Relaxed structures: P63/mmc K3Sb(0001) on Fd-3m Si(111)

3 cells of K3Sb(0001) on 7 of Si(111), with [1-100] along [2-31]; the film is strained by −2.7% and −2.7% in the plane and +1.1% along its normal. The learned potential PET-MAD placed the film on the substrate, for up to three pairs of terminations. DFT then relaxed up to 6 Å on each side of the interface, with the rest of the substrate held and the rest of the film rigid, and the same atoms of each slab alone.

The interface (7 H, 45 K, 15 Sb and 112 Si atoms), relaxed in r2SCAN+rVV10:
179
Lattice="-1.9202 9.9774 0 -7.6806 -6.6516 0 0 0 67.2" pbc="T T F"
H -5.749 -3.32 7.416
H -7.669 0.006 7.416
H -3.829 0.006 7.416
H -9.589 3.332 7.416
H -5.749 3.332 7.416
H -1.909 3.332 7.416
H -3.829 6.657 7.416
Si -5.752 -3.322 8.91
Si -7.672 0.004 8.91
Si -3.832 0.004 8.91
Si -9.592 3.33 8.91
Si -5.752 3.33 8.91
Si -1.911 3.33 8.91
Si -3.832 6.655 8.91
Si -7.673 -2.215 9.666
Si -3.833 -2.215 9.666
Si -5.753 1.111 9.666
Si -1.913 1.111 9.666
Si -7.673 4.437 9.666
Si -3.833 4.437 9.666
Si -1.912 7.763 9.666
Si -7.671 -2.214 12.015
Si -3.831 -2.214 12.015
Si -5.751 1.112 12.015
Si -1.911 1.112 12.015
Si -7.671 4.438 12.015
Si -3.831 4.438 12.015
Si -1.911 7.764 12.015
Si -7.671 -4.431 12.794
Si -5.751 -1.106 12.794
Si -1.911 -1.106 12.794
Si -7.671 2.22 12.794
Si -3.831 2.22 12.794
Si -5.751 5.546 12.794
Si -1.91 5.546 12.794
Si -7.681 -4.434 15.141
Si -5.76 -1.109 15.141
Si -1.92 -1.109 15.141
Si -7.681 2.217 15.141
Si -3.84 2.217 15.141
Si -5.76 5.543 15.141
Si -1.92 5.543 15.141
Si -5.76 -3.326 15.925
Si -7.681 0 15.925
Si -3.84 0 15.925
Si 0 0 15.925
Si -5.76 3.326 15.925
Si -1.92 3.326 15.925
Si -3.84 6.652 15.925
Si -5.76 -3.326 18.277
Si -7.681 0 18.277
Si -3.84 0 18.277
Si 0 0 18.277
Si -5.76 3.326 18.277
Si -1.92 3.326 18.277
Si -3.84 6.652 18.277
Si -7.681 -2.217 19.061
Si -3.84 -2.217 19.061
Si -5.76 1.109 19.061
Si -1.92 1.109 19.061
Si -7.681 4.434 19.061
Si -3.84 4.434 19.061
Si -1.92 7.76 19.061
Si -7.681 -2.217 21.412
Si -3.84 -2.217 21.412
Si -5.76 1.109 21.412
Si -1.92 1.109 21.412
Si -7.681 4.434 21.412
Si -3.84 4.434 21.412
Si -1.92 7.76 21.412
Si -7.681 -4.434 22.196
Si -5.76 -1.109 22.196
Si -1.92 -1.109 22.196
Si -7.681 2.217 22.196
Si -3.84 2.217 22.196
Si -5.76 5.543 22.196
Si -1.92 5.543 22.196
Si -7.681 -4.434 24.548
Si -5.76 -1.109 24.548
Si -1.92 -1.109 24.548
Si -7.681 2.217 24.548
Si -3.84 2.217 24.548
Si -5.76 5.543 24.548
Si -1.92 5.543 24.548
Si -5.76 -3.326 25.332
Si -7.681 0 25.332
Si -3.84 0 25.332
Si 0 0 25.332
Si -5.76 3.326 25.332
Si -1.92 3.326 25.332
Si -3.84 6.652 25.332
Si -7.68 -6.646 27.688
Si -5.768 -3.332 27.688
Si -7.68 -0.017 27.698
Si -3.834 0.005 27.698
Si -5.772 3.33 27.7
Si -1.911 3.321 27.69
Si -3.841 6.651 27.692
Si -3.846 -2.221 28.446
Si -3.836 4.429 28.447
Si -1.919 7.762 28.442
Si -7.678 -2.23 28.492
Si -5.762 1.107 28.455
Si -1.914 1.109 28.48
Si -7.689 4.437 28.487
Si -3.825 -2.227 30.823
Si -5.759 1.091 30.832
Si -3.84 4.46 30.828
Si -1.911 7.73 30.819
Si -7.659 -2.252 30.86
Si -1.877 1.124 30.852
Si -7.701 4.439 30.856
Si -1.898 -1.123 31.498
Si -7.686 2.191 31.519
Si -3.84 2.235 31.458
Si -5.727 -1.121 31.556
Si -5.759 5.548 31.559
Si -1.913 5.525 31.557
Si -7.67 -4.437 31.786
K -7.637 -0.759 34.139
K -3.258 0.383 34.067
K -6.478 3.668 34.135
Sb -7.719 -4.45 34.382
K -4.644 -2.675 34.428
K -3.106 3.966 34.401
K -1.931 8.636 34.379
Sb -5.746 1.125 36.326
Sb -3.842 6.65 36.368
K -8.382 -0.735 37.813
K -2.808 -0.211 37.783
K -6.049 4.32 37.824
K -7.667 -4.421 39.769
K -5.746 1.122 39.769
K -3.826 6.665 39.769
K -5.106 -2.204 41.573
Sb -8.307 -1.095 41.573
Sb -2.546 0.014 41.573
K -8.947 2.231 41.573
K -3.186 3.339 41.573
Sb -6.386 4.448 41.573
K -7.667 -4.421 43.378
K -5.746 1.122 43.378
K -3.826 6.665 43.378
K -8.307 -1.095 45.172
K -2.546 0.014 45.172
K -6.386 4.448 45.172
Sb -7.667 -4.421 46.976
K -5.106 -2.204 46.976
Sb -5.746 1.122 46.976
K -8.947 2.231 46.976
K -3.186 3.339 46.976
Sb -3.826 6.665 46.976
K -8.307 -1.095 48.781
K -2.546 0.014 48.781
K -6.386 4.448 48.781
K -7.667 -4.421 50.575
K -5.746 1.122 50.575
K -3.826 6.665 50.575
K -5.106 -2.204 52.38
Sb -8.307 -1.095 52.38
Sb -2.546 0.014 52.38
K -8.947 2.231 52.38
K -3.186 3.339 52.38
Sb -6.386 4.448 52.38
K -7.667 -4.421 54.184
K -5.746 1.122 54.184
K -3.826 6.665 54.184
K -8.3 -1.086 55.982
K -2.54 0.023 55.982
K -6.38 4.457 55.982
Sb -7.67 -4.426 57.815
K -5.104 -2.207 57.781
Sb -5.75 1.117 57.815
K -8.944 2.227 57.781
K -3.184 3.336 57.781
Sb -3.83 6.66 57.815
K -8.307 -1.097 59.59
K -2.547 0.011 59.59
K -6.387 4.446 59.59

The strained slab of P63/mmc K3Sb(0001) alone (45 K and 15 Sb atoms), relaxed in r2SCAN+rVV10:
60
Lattice="-1.9202 9.9774 0 -7.6806 -6.6516 0 0 0 38.4" pbc="T T F"
K -8.252 -1.065 6.576
K -2.575 -0.029 6.573
K -6.459 4.513 6.581
K -3.19 3.35 8.309
Sb -7.679 -4.407 8.356
Sb -5.759 1.131 8.364
Sb -3.838 6.677 8.361
K -5.111 -2.198 8.541
K -8.965 2.24 8.452
K -8.355 -1.108 10.195
K -2.547 0.058 10.193
K -6.358 4.423 10.204
K -7.675 -4.42 12.007
K -5.755 1.123 12.007
K -3.835 6.666 12.007
K -5.115 -2.203 13.811
Sb -8.315 -1.094 13.811
Sb -2.555 0.015 13.811
K -8.955 2.232 13.811
K -3.195 3.34 13.811
Sb -6.395 4.449 13.811
K -7.675 -4.42 15.615
K -5.755 1.123 15.615
K -3.835 6.666 15.615
K -8.315 -1.094 17.41
K -2.555 0.015 17.41
K -6.395 4.449 17.41
Sb -7.675 -4.42 19.214
K -5.115 -2.203 19.214
Sb -5.755 1.123 19.214
K -8.955 2.232 19.214
K -3.195 3.34 19.214
Sb -3.835 6.666 19.214
K -8.315 -1.094 21.018
K -2.555 0.015 21.018
K -6.395 4.449 21.018
K -7.675 -4.42 22.813
K -5.755 1.123 22.813
K -3.835 6.666 22.813
K -5.115 -2.203 24.617
Sb -8.315 -1.094 24.617
Sb -2.555 0.015 24.617
K -8.955 2.232 24.617
K -3.195 3.34 24.617
Sb -6.395 4.449 24.617
K -7.675 -4.42 26.421
K -5.755 1.123 26.421
K -3.835 6.666 26.421
K -8.309 -1.085 28.22
K -2.549 0.024 28.22
K -6.389 4.458 28.22
K -5.112 -2.206 30.018
K -8.953 2.228 30.018
K -3.192 3.337 30.018
Sb -7.679 -4.425 30.053
Sb -5.759 1.118 30.053
Sb -3.839 6.661 30.053
K -8.316 -1.096 31.827
K -2.555 0.012 31.827
K -6.396 4.447 31.827
